Relaxed structures from a DFT study of Te on Pt's site at the intrinsic stacking fault on (111) in Pt (Fm-3m)

They can include metastable forms and reference structures, such as a clean host or a free molecule. Learned potentials proposed many of the starting structures, and made any amorphous part.

A guest at one site (Pt131Te), relaxed in r2SCAN:
132
Lattice="8.3613 -4.8274 0 0 9.6548 0 0 0 25.1164" pbc="T T T"
Pt 5.574 -3.218 2.231
Pt 1.394 -0.804 2.232
Pt 4.178 -0.803 2.231
Pt 6.968 -0.805 2.231
Pt 0.001 1.609 2.232
Pt 2.786 1.609 2.232
Pt 5.574 1.609 2.231
Pt 1.394 4.02 2.231
Pt 4.181 4.023 2.231
Pt 6.97 4.024 2.231
Pt 0 6.437 2.231
Pt 2.787 6.437 2.231
Pt 6.969 -4.018 4.506
Pt 5.561 -1.602 4.498
Pt 8.357 -1.613 4.506
Pt 1.394 0.805 4.507
Pt 4.18 0.81 4.506
Pt 6.968 0.805 4.504
Pt 2.791 3.215 4.506
Pt 5.587 3.226 4.498
Pt 1.394 5.617 4.498
Pt 4.181 5.632 4.504
Pt 0.005 8.044 4.506
Pt 2.782 8.044 4.506
Pt 6.954 -2.406 6.763
Pt 0.002 0.001 6.779
Pt 2.785 0.001 6.779
Pt 5.57 0.005 6.775
Pt 8.36 -0.006 6.775
Pt 1.394 2.411 6.779
Pt 4.194 2.421 6.763
Pt 6.974 2.415 6.775
Pt 2.789 4.821 6.775
Pt 5.579 4.832 6.775
Pt 1.394 7.226 6.763
Pt 4.174 7.243 6.775
Pt 5.571 -3.216 9.04
Pt 8.35 -3.212 9.045
Pt 4.179 -0.804 9.049
Pt 6.964 -0.803 9.04
Pt 2.798 1.616 9.045
Pt 5.578 1.611 9.04
Pt 1.394 4.021 9.049
Pt 4.184 4.025 9.04
Pt 6.969 4.024 9.049
Pt 0 6.432 9.04
Pt 2.787 6.432 9.04
Pt 1.394 8.837 9.045
Pt 5.579 -1.612 11.348
Pt 6.968 0.805 11.345
Pt 5.569 3.215 11.348
Pt 1.394 5.638 11.348
Pt 4.181 5.632 11.345
Pt 8.346 -1.58 11.356
Te 1.394 0.805 11.401
Pt 4.214 0.803 11.356
Pt 2.803 3.248 11.356
Pt 8.344 3.19 11.356
Pt 6.935 5.631 11.356
Pt 2.805 8.018 11.356
Pt 5.551 -3.2 13.693
Pt 8.326 -3.198 13.715
Pt 4.157 -0.791 13.688
Pt 6.941 -0.794 13.693
Pt 2.823 1.63 13.715
Pt 5.597 1.627 13.693
Pt 1.394 3.995 13.688
Pt 4.208 4.034 13.693
Pt 6.991 4.037 13.688
Pt 0.004 6.408 13.693
Pt 2.783 6.408 13.693
Pt 1.394 8.809 13.715
Pt 2.794 -1.61 16.003
Pt 5.579 -1.612 15.994
Pt 1.394 0.805 15.999
Pt 4.185 0.799 16.003
Pt 6.968 0.805 15.996
Pt 0.003 3.225 16.003
Pt 2.784 3.225 16.003
Pt 5.569 3.215 15.994
Pt 8.354 3.217 16.003
Pt 1.394 5.637 15.994
Pt 4.181 5.632 15.996
Pt 6.963 5.626 16.003
Pt 4.186 -2.415 18.262
Pt 6.972 -2.416 18.264
Pt 0 0 18.265
Pt 2.787 0 18.265
Pt 5.578 -0.004 18.262
Pt 1.394 2.414 18.265
Pt 4.176 2.411 18.264
Pt 6.962 2.413 18.262
Pt 0.002 4.833 18.262
Pt 2.785 4.833 18.262
Pt 5.57 4.823 18.262
Pt 1.394 7.246 18.264
Pt 5.576 -3.219 20.53
Pt 1.394 -0.804 20.533
Pt 4.182 -0.805 20.531
Pt 6.97 -0.805 20.53
Pt 0.001 1.609 20.533
Pt 2.787 1.609 20.533
Pt 5.573 1.608 20.53
Pt 1.394 4.025 20.531
Pt 4.179 4.022 20.53
Pt 6.966 4.022 20.531
Pt 0 6.439 20.53
Pt 2.787 6.439 20.53
Pt 6.968 -4.023 22.804
Pt 2.787 -1.609 22.804
Pt 5.575 -1.61 22.803
Pt 1.394 0.805 22.806
Pt 4.181 0.804 22.804
Pt 6.968 0.805 22.801
Pt 0 3.218 22.804
Pt 2.787 3.218 22.804
Pt 5.573 3.218 22.803
Pt 1.394 5.633 22.803
Pt 4.181 5.632 22.801
Pt 0 8.046 22.804
Pt 4.181 -2.414 25.075
Pt 6.968 -2.414 25.076
Pt 0 0 25.077
Pt 2.788 0 25.077
Pt 5.575 0 25.075
Pt 1.394 2.414 25.077
Pt 4.181 2.414 25.076
Pt 6.968 2.413 25.075
Pt 0 4.828 25.075
Pt 2.787 4.828 25.075
Pt 5.574 4.828 25.075
Pt 1.394 7.241 25.076

A guest at one site (Pt131Te), relaxed in r2SCAN:
132
Lattice="8.3613 -4.8274 0 0 9.6548 0 0 0 25.1164" pbc="T T T"
Pt 5.574 -3.218 2.225
Pt 1.397 -0.806 2.228
Pt 4.177 -0.806 2.228
Pt 6.957 -0.799 2.218
Pt 0.001 1.613 2.228
Pt 2.787 1.609 2.231
Pt 5.573 1.613 2.228
Pt 1.39 4.02 2.228
Pt 4.184 4.02 2.228
Pt 6.978 4.029 2.218
Pt 0 6.437 2.225
Pt 2.787 6.424 2.218
Pt 6.971 -4.019 4.501
Pt 5.569 -1.608 4.501
Pt 8.345 -1.6 4.489
Pt 1.394 0.805 4.504
Pt 4.18 0.805 4.504
Pt 6.965 0.809 4.501
Pt 2.787 3.218 4.504
Pt 5.59 3.228 4.489
Pt 1.392 5.627 4.501
Pt 4.183 5.627 4.501
Pt 0.005 8.046 4.501
Pt 2.787 8.027 4.489
Pt 4.181 -2.414 6.772
Pt 6.967 -2.414 6.772
Pt 0 0 6.777
Pt 2.787 -0.008 6.768
Pt 5.574 0 6.777
Pt 1.387 2.417 6.768
Pt 4.187 2.417 6.768
Pt 6.968 2.414 6.772
Pt 0 4.828 6.772
Pt 2.787 4.827 6.777
Pt 5.575 4.828 6.772
Pt 1.393 7.241 6.772
Pt 5.574 -3.218 9.044
Pt 6.97 -0.806 9.047
Pt 6.965 4.021 9.047
Pt 0 6.437 9.044
Pt 2.787 6.44 9.047
Pt 8.338 -3.219 9.054
Pt 4.193 -0.824 9.054
Te 2.787 1.609 9.142
Pt 5.597 1.608 9.054
Pt 1.383 4.043 9.054
Pt 4.191 4.043 9.054
Pt 1.381 8.831 9.054
Pt 2.787 -1.588 11.364
Pt 5.6 -1.621 11.359
Pt 1.352 0.781 11.399
Pt 4.222 0.781 11.399
Pt 6.991 0.788 11.359
Pt 0.019 3.208 11.364
Pt 5.556 3.208 11.364
Pt 8.336 3.206 11.359
Pt 2.787 3.266 11.399
Pt 6.945 5.616 11.359
Pt 1.396 5.66 11.359
Pt 4.178 5.66 11.359
Pt 5.574 -3.218 13.694
Pt 8.355 -3.204 13.708
Pt 4.171 -0.817 13.708
Pt 6.948 -0.793 13.696
Pt 2.787 1.609 13.704
Pt 5.58 1.623 13.708
Pt 1.378 4.021 13.708
Pt 4.196 4.021 13.708
Pt 6.987 4.034 13.696
Pt 0 6.437 13.694
Pt 2.787 6.414 13.696
Pt 1.403 8.838 13.708
Pt 6.969 -4.02 15.996
Pt 5.572 -1.609 15.996
Pt 8.355 -1.605 16
Pt 1.394 0.805 15.996
Pt 4.18 0.805 15.996
Pt 6.967 0.807 15.996
Pt 2.787 3.217 15.996
Pt 5.581 3.222 16
Pt 1.392 5.63 15.996
Pt 4.182 5.63 15.996
Pt 0.003 8.045 15.996
Pt 2.787 8.038 16
Pt 4.18 -2.414 18.258
Pt 6.968 -2.413 18.258
Pt 0.001 0 18.259
Pt 2.787 0.001 18.259
Pt 5.573 0 18.259
Pt 1.394 2.413 18.259
Pt 4.18 2.413 18.259
Pt 6.968 2.414 18.258
Pt 0 4.827 18.258
Pt 2.787 4.827 18.259
Pt 5.575 4.827 18.258
Pt 1.394 7.241 18.258
Pt 5.574 -3.218 20.523
Pt 1.393 -0.803 20.527
Pt 4.181 -0.803 20.527
Pt 6.97 -0.806 20.525
Pt 0.001 1.608 20.527
Pt 2.787 1.609 20.529
Pt 5.573 1.608 20.527
Pt 1.395 4.023 20.527
Pt 4.179 4.023 20.527
Pt 6.966 4.022 20.525
Pt 0 6.437 20.523
Pt 2.787 6.439 20.525
Pt 2.787 -1.608 22.798
Pt 5.575 -1.61 22.797
Pt 1.393 0.804 22.802
Pt 4.181 0.804 22.802
Pt 6.969 0.804 22.797
Pt 0.001 3.218 22.798
Pt 2.787 3.219 22.802
Pt 5.573 3.218 22.798
Pt 8.36 3.218 22.797
Pt 1.394 5.633 22.797
Pt 4.18 5.633 22.797
Pt 6.967 5.631 22.797
Pt 4.181 -2.413 25.069
Pt 6.968 -2.415 25.069
Pt 0.001 0 25.071
Pt 2.787 0 25.072
Pt 5.574 0 25.071
Pt 1.394 2.413 25.072
Pt 4.18 2.413 25.072
Pt 6.967 2.413 25.069
Pt 0.001 4.827 25.069
Pt 2.787 4.827 25.071
Pt 5.573 4.827 25.069
Pt 1.393 7.242 25.069

A guest at one site (Pt131Te), relaxed in r2SCAN:
132
Lattice="8.3613 -4.8274 0 0 9.6548 0 0 0 25.1164" pbc="T T T"
Pt 5.556 -3.208 2.212
Pt 1.394 -0.805 2.222
Pt 4.177 -0.8 2.226
Pt 6.965 -0.81 2.226
Pt 0 1.61 2.222
Pt 2.805 1.62 2.212
Pt 5.58 1.61 2.226
Pt 1.396 4.017 2.226
Pt 4.184 4.028 2.226
Pt 6.967 4.023 2.222
Pt 0 6.416 2.212
Pt 2.781 6.437 2.226
Pt 6.955 -4.015 4.486
Pt 2.788 -1.609 4.505
Pt 5.571 -1.606 4.505
Pt 1.406 0.812 4.486
Pt 4.185 0.805 4.505
Pt 6.967 0.801 4.505
Pt 0 3.219 4.505
Pt 2.79 3.221 4.505
Pt 5.574 3.218 4.505
Pt 1.395 5.628 4.505
Pt 4.177 5.633 4.505
Pt 0 8.031 4.486
Pt 4.18 -2.413 6.788
Pt 6.957 -2.396 6.788
Te 0 0 6.806
Pt 2.808 0.001 6.788
Pt 5.574 0 6.788
Pt 1.405 2.432 6.788
Pt 4.181 2.414 6.788
Pt 6.958 2.395 6.788
Pt 0 4.826 6.788
Pt 2.787 4.827 6.788
Pt 5.553 4.828 6.788
Pt 1.403 7.222 6.788
Pt 5.572 -3.217 9.066
Pt 1.41 -0.814 9.086
Pt 4.186 -0.806 9.067
Pt 6.966 -0.8 9.067
Pt 0 1.628 9.086
Pt 2.789 1.61 9.066
Pt 5.571 1.605 9.067
Pt 1.395 4.028 9.067
Pt 4.176 4.022 9.067
Pt 6.952 4.014 9.086
Pt 0 6.434 9.066
Pt 2.791 6.433 9.067
Pt 6.97 -4.024 11.369
Pt 2.816 -1.626 11.383
Pt 5.589 -1.611 11.369
Pt 1.391 0.803 11.369
Pt 4.172 0.792 11.369
Pt 6.962 0.818 11.369
Pt 2.772 3.216 11.369
Pt 5.545 3.202 11.383
Pt 0 3.252 11.383
Pt 1.4 5.646 11.369
Pt 4.19 5.62 11.369
Pt 0 8.048 11.369
Pt 5.574 -3.218 13.695
Pt 1.393 -0.804 13.692
Pt 4.182 -0.804 13.703
Pt 6.966 -0.803 13.703
Pt 0 1.609 13.692
Pt 2.788 1.609 13.695
Pt 5.574 1.607 13.703
Pt 1.395 4.024 13.703
Pt 4.179 4.024 13.703
Pt 6.968 4.023 13.692
Pt 0 6.436 13.695
Pt 2.787 6.435 13.703
Pt 6.967 -4.023 15.988
Pt 2.784 -1.607 15.993
Pt 5.572 -1.61 15.993
Pt 1.394 0.805 15.988
Pt 4.181 0.806 15.993
Pt 6.969 0.803 15.993
Pt 0 3.215 15.993
Pt 2.789 3.218 15.993
Pt 5.577 3.22 15.993
Pt 1.392 5.63 15.993
Pt 4.18 5.634 15.993
Pt 0 8.045 15.988
Pt 4.181 -2.414 18.254
Pt 6.968 -2.415 18.254
Pt 0 0 18.252
Pt 2.786 0 18.254
Pt 5.574 0 18.254
Pt 1.393 2.413 18.254
Pt 4.181 2.414 18.254
Pt 6.968 2.415 18.254
Pt 0 4.827 18.254
Pt 2.787 4.827 18.254
Pt 5.575 4.828 18.254
Pt 1.393 7.242 18.254
Pt 5.573 -3.218 20.521
Pt 1.394 -0.805 20.522
Pt 4.18 -0.804 20.521
Pt 6.968 -0.805 20.521
Pt 0 1.609 20.522
Pt 2.788 1.61 20.521
Pt 5.574 1.609 20.521
Pt 1.394 4.023 20.521
Pt 4.181 4.023 20.521
Pt 6.968 4.023 20.522
Pt 0 6.436 20.521
Pt 2.787 6.437 20.521
Pt 6.968 -4.023 22.793
Pt 2.787 -1.609 22.794
Pt 5.575 -1.609 22.793
Pt 1.394 0.805 22.793
Pt 4.18 0.804 22.793
Pt 6.967 0.805 22.793
Pt 0 3.218 22.794
Pt 2.787 3.218 22.793
Pt 5.575 3.219 22.794
Pt 1.394 5.632 22.793
Pt 4.181 5.631 22.793
Pt 0 8.046 22.793
Pt 4.169 -2.407 25.06
Pt 6.964 -2.417 25.066
Pt 0 0 25.067
Pt 2.787 0.005 25.066
Pt 5.574 0 25.067
Pt 1.397 2.411 25.066
Pt 4.192 2.42 25.06
Pt 6.972 2.412 25.066
Pt 0 4.814 25.06
Pt 2.787 4.827 25.067
Pt 5.575 4.832 25.066
Pt 1.389 7.239 25.066

A guest at one site (Pt131Te), relaxed in r2SCAN:
132
Lattice="8.3613 -4.8274 0 0 9.6548 0 0 0 25.1164" pbc="T T T"
Pt 5.574 -3.218 2.239
Pt 8.339 -3.218 2.238
Pt 4.192 -0.823 2.238
Pt 6.968 -0.805 2.239
Te 2.787 1.609 2.237
Pt 5.596 1.609 2.238
Pt 1.383 4.042 2.238
Pt 4.191 4.042 2.238
Pt 6.968 4.023 2.239
Pt 0 6.437 2.239
Pt 2.787 6.437 2.239
Pt 1.382 8.831 2.238
Pt 5.576 -1.612 4.527
Pt 8.36 -1.608 4.527
Pt 1.38 0.797 4.546
Pt 4.194 0.797 4.546
Pt 6.971 0.804 4.527
Pt 2.787 3.234 4.546
Pt 5.575 3.219 4.527
Pt 8.359 3.215 4.527
Pt 1.392 5.635 4.527
Pt 4.182 5.635 4.527
Pt 6.964 5.632 4.527
Pt 2.787 8.044 4.527
Pt 4.183 -2.409 6.801
Pt 6.971 -2.418 6.801
Pt 2.787 -0.001 6.807
Pt 5.59 -0.009 6.815
Pt 1.393 2.414 6.807
Pt 4.181 2.414 6.807
Pt 6.965 2.409 6.801
Pt 0.005 4.827 6.801
Pt 2.787 4.846 6.815
Pt 5.569 4.827 6.801
Pt 8.345 4.818 6.815
Pt 1.391 7.246 6.801
Pt 5.574 -3.218 9.066
Pt 1.388 -0.801 9.068
Pt 4.186 -0.801 9.068
Pt 6.981 -0.812 9.073
Pt 0 1.603 9.068
Pt 2.787 1.609 9.071
Pt 5.574 1.603 9.068
Pt 1.399 4.026 9.068
Pt 4.175 4.026 9.068
Pt 6.954 4.015 9.073
Pt 0 6.437 9.066
Pt 2.787 6.452 9.073
Pt 2.787 -1.607 11.363
Pt 5.576 -1.61 11.362
Pt 1.392 0.804 11.365
Pt 4.182 0.804 11.365
Pt 6.969 0.803 11.362
Pt 0.002 3.217 11.363
Pt 2.787 3.219 11.365
Pt 5.572 3.217 11.363
Pt 8.359 3.218 11.362
Pt 1.394 5.634 11.362
Pt 4.18 5.634 11.362
Pt 6.966 5.63 11.362
Pt 5.574 -3.218 13.687
Pt 1.395 -0.806 13.688
Pt 4.179 -0.806 13.688
Pt 6.965 -0.803 13.687
Pt 0 1.611 13.688
Pt 2.787 1.609 13.69
Pt 5.574 1.611 13.688
Pt 1.392 4.022 13.688
Pt 4.182 4.022 13.688
Pt 6.971 4.025 13.687
Pt 0 6.437 13.687
Pt 2.787 6.433 13.687
Pt 6.968 -4.022 15.981
Pt 5.573 -1.609 15.981
Pt 8.36 -1.608 15.981
Pt 1.393 0.804 15.983
Pt 4.181 0.804 15.983
Pt 6.967 0.806 15.981
Pt 2.787 3.218 15.983
Pt 5.576 3.219 15.981
Pt 1.393 5.631 15.981
Pt 4.181 5.631 15.981
Pt 0.001 8.046 15.981
Pt 2.787 8.044 15.981
Pt 4.181 -2.414 18.243
Pt 6.968 -2.414 18.243
Pt 0.001 0.001 18.243
Pt 2.787 0 18.243
Pt 5.573 0.001 18.243
Pt 1.393 2.414 18.243
Pt 4.181 2.414 18.243
Pt 6.968 2.414 18.243
Pt 0 4.828 18.243
Pt 2.787 4.826 18.243
Pt 5.574 4.828 18.243
Pt 1.393 7.241 18.243
Pt 5.574 -3.218 20.513
Pt 1.398 -0.806 20.512
Pt 4.177 -0.806 20.512
Pt 6.956 -0.798 20.506
Pt 0 1.614 20.512
Pt 2.787 1.609 20.511
Pt 5.574 1.614 20.512
Pt 1.39 4.02 20.512
Pt 4.184 4.02 20.512
Pt 6.979 4.03 20.506
Pt 0 6.437 20.513
Pt 2.787 6.423 20.506
Pt 6.971 -4.018 22.789
Pt 5.569 -1.609 22.789
Pt 8.345 -1.6 22.774
Pt 1.393 0.804 22.784
Pt 4.181 0.804 22.784
Pt 6.965 0.809 22.789
Pt 2.787 3.219 22.784
Pt 5.59 3.228 22.774
Pt 1.391 5.627 22.789
Pt 4.183 5.627 22.789
Pt 0.005 8.046 22.789
Pt 2.787 8.027 22.774
Pt 2.787 -0.018 25.048
Pt 1.378 2.422 25.048
Pt 4.196 2.422 25.048
Pt 6.963 -2.413 25.067
Pt 5.575 -0.001 25.067
Pt 8.358 0.003 25.067
Pt 6.972 2.415 25.067
Pt 2.787 4.829 25.067
Pt 5.577 4.831 25.067
Pt 8.36 4.827 25.067
Pt 1.392 7.237 25.067
Pt 4.182 7.237 25.067

A guest at one site (Pt131Te), relaxed in r2SCAN:
132
Lattice="8.3613 -4.8274 0 0 9.6548 0 0 0 25.1164" pbc="T T T"
Pt 5.573 -3.218 2.249
Pt 2.788 1.61 2.249
Pt 0 6.435 2.249
Pt 1.408 -0.813 2.268
Pt 4.185 -0.805 2.25
Pt 6.966 -0.801 2.25
Pt 0 1.625 2.268
Pt 5.571 1.606 2.25
Pt 1.395 4.027 2.25
Pt 4.177 4.022 2.25
Pt 6.954 4.015 2.268
Pt 2.79 6.433 2.25
Pt 6.967 -4.022 4.534
Pt 2.803 -1.619 4.542
Pt 5.579 -1.61 4.529
Pt 1.394 0.805 4.534
Pt 4.178 0.801 4.529
Pt 6.966 0.809 4.529
Pt 0 3.237 4.542
Pt 2.782 3.218 4.529
Pt 5.558 3.209 4.542
Pt 1.395 5.636 4.529
Pt 4.183 5.628 4.529
Pt 0 8.045 4.534
Pt 4.192 -2.42 6.808
Pt 6.972 -2.412 6.801
Pt 0 0 6.801
Pt 2.787 -0.005 6.801
Pt 5.574 0 6.8
Pt 1.389 2.416 6.801
Pt 4.169 2.407 6.808
Pt 6.964 2.416 6.801
Pt 0 4.841 6.808
Pt 2.787 4.827 6.8
Pt 5.575 4.823 6.801
Pt 1.397 7.244 6.801
Pt 5.577 -3.22 9.064
Pt 1.394 -0.805 9.064
Pt 4.181 -0.805 9.063
Pt 6.968 -0.804 9.063
Pt 0 1.61 9.064
Pt 2.784 1.607 9.064
Pt 5.574 1.609 9.063
Pt 1.393 4.023 9.063
Pt 4.18 4.022 9.063
Pt 6.967 4.023 9.064
Pt 0 6.44 9.064
Pt 2.788 6.437 9.063
Pt 6.968 -4.023 11.357
Pt 2.789 -1.61 11.359
Pt 5.575 -1.609 11.357
Pt 1.393 0.805 11.357
Pt 4.18 0.803 11.357
Pt 6.967 0.805 11.357
Pt 0 3.221 11.359
Pt 2.786 3.219 11.357
Pt 5.572 3.217 11.359
Pt 1.395 5.633 11.357
Pt 4.181 5.631 11.357
Pt 0 8.046 11.357
Pt 5.572 -3.217 13.681
Pt 1.393 -0.805 13.683
Pt 4.18 -0.803 13.683
Pt 6.967 -0.805 13.683
Pt 0 1.609 13.683
Pt 2.789 1.61 13.681
Pt 5.575 1.609 13.683
Pt 1.395 4.022 13.683
Pt 4.181 4.024 13.683
Pt 6.968 4.023 13.683
Pt 0 6.434 13.681
Pt 2.786 6.436 13.683
Pt 6.967 -4.023 15.976
Pt 2.784 -1.607 15.976
Pt 5.574 -1.609 15.977
Pt 1.394 0.805 15.976
Pt 4.181 0.805 15.977
Pt 6.968 0.804 15.977
Pt 0 3.215 15.976
Pt 2.788 3.218 15.977
Pt 5.577 3.22 15.976
Pt 1.393 5.631 15.977
Pt 4.18 5.633 15.977
Pt 0 8.045 15.976
Pt 4.169 -2.407 18.232
Pt 6.964 -2.416 18.239
Pt 0 0 18.239
Pt 2.787 0.005 18.239
Pt 5.574 0 18.24
Pt 1.397 2.411 18.239
Pt 4.192 2.42 18.232
Pt 6.972 2.412 18.239
Pt 0 4.814 18.232
Pt 2.787 4.827 18.24
Pt 5.575 4.832 18.239
Pt 1.389 7.239 18.239
Pt 5.558 -3.209 20.498
Pt 1.394 -0.805 20.506
Pt 4.178 -0.801 20.511
Pt 6.966 -0.809 20.511
Pt 0 1.61 20.506
Pt 2.803 1.619 20.498
Pt 5.579 1.61 20.511
Pt 1.395 4.018 20.511
Pt 4.183 4.027 20.511
Pt 6.967 4.022 20.506
Pt 0 6.418 20.498
Pt 2.782 6.437 20.511
Pt 6.954 -4.015 22.772
Pt 2.788 -1.61 22.791
Pt 5.571 -1.606 22.79
Pt 1.408 0.813 22.772
Pt 4.185 0.805 22.79
Pt 6.966 0.801 22.79
Pt 0 3.219 22.791
Pt 2.79 3.221 22.79
Pt 5.573 3.218 22.791
Pt 1.395 5.628 22.79
Pt 4.177 5.633 22.79
Pt 0 8.029 22.772
Pt 4.181 -2.414 25.078
Pt 6.957 -2.395 25.078
Te 0 0 25.078
Pt 2.809 0 25.078
Pt 5.574 0 25.078
Pt 1.405 2.433 25.078
Pt 4.181 2.414 25.078
Pt 6.957 2.395 25.078
Pt 0 4.827 25.078
Pt 2.787 4.827 25.078
Pt 5.552 4.827 25.078
Pt 1.405 7.222 25.078
